Relaxed surfaces of Ta2WMo2O14 (C2/m)

Miller indices refer to the conventional cell with roughly a = 9.5 Å, b = 5.5 Å, c = 10.8 Å, beta = 106.2°. A slab's termination, or an adsorbate's site, needn't be the most stable one. Unless it was free, the lattice is the bulk crystal's, which may come from another functional.

A (001) slab (2 Mo, 14 O, 2 Ta and 1 W atoms), relaxed in r2SCAN+rVV10:
19
Lattice="5.4959 0 0 2.6933 4.7907 0 0 0 26.0908" pbc="T T F"
O 0.358 0.209 7.543
Mo 0.013 0.008 9.172
O 3.934 0.772 9.566
O 2.601 3.051 9.566
O 1.287 0.753 10.18
Ta 2.876 1.683 11.039
O 4.449 2.603 11.657
O 3.078 0.146 12.156
O 1.636 2.612 12.156
W 5.578 3.263 13.045
O 5.385 1.59 13.935
O 4.025 3.915 13.935
O 6.708 3.924 14.434
Ta 0.091 0.053 15.052
O 1.681 0.983 15.911
O 4.529 0.964 16.525
O 3.06 3.476 16.525
Mo 2.955 1.729 16.919
O 2.61 1.527 18.548

A (001) slab (4 Mo, 28 O, 4 Ta and 2 W atoms), relaxed in r2SCAN+rVV10 with the first 24 atoms held:
38
Lattice="5.4959 0 0 2.6933 4.7907 0 0 0 36.4741" pbc="T T F"
O 3.059 0.139 12.139
O 1.621 2.598 12.139
W 5.578 3.263 13.045
O 5.404 1.597 13.952
O 4.04 3.928 13.952
O 6.722 3.932 14.412
Ta 0.091 0.053 15.06
O 1.637 0.957 16.014
O 4.489 0.963 16.506
O 3.039 3.441 16.506
Mo 2.941 1.72 16.959
O 5.834 3.413 17.833
O 2.712 1.586 18.641
Mo 5.605 3.279 19.515
O 5.507 1.558 19.968
O 4.057 4.037 19.968
O 6.909 4.042 20.46
Ta 0.266 0.156 21.414
O 1.824 1.067 22.062
O 4.506 1.071 22.522
O 3.142 3.403 22.522
W 2.968 1.736 23.429
O 2.794 0.069 24.335
O 1.429 2.401 24.335
O 0.345 0.202 7.522
Mo 0.01 0.006 9.154
O 3.935 0.773 9.557
O 2.602 3.051 9.557
O 1.287 0.753 10.152
Ta 2.871 1.68 11.027
O 4.434 2.594 11.673
O 4.112 2.406 24.801
Ta 5.675 3.32 25.448
O 7.259 4.246 26.322
O 5.944 1.948 26.917
O 4.611 4.226 26.917
Mo 0.347 0.203 27.32
O 0.011 0.007 28.952
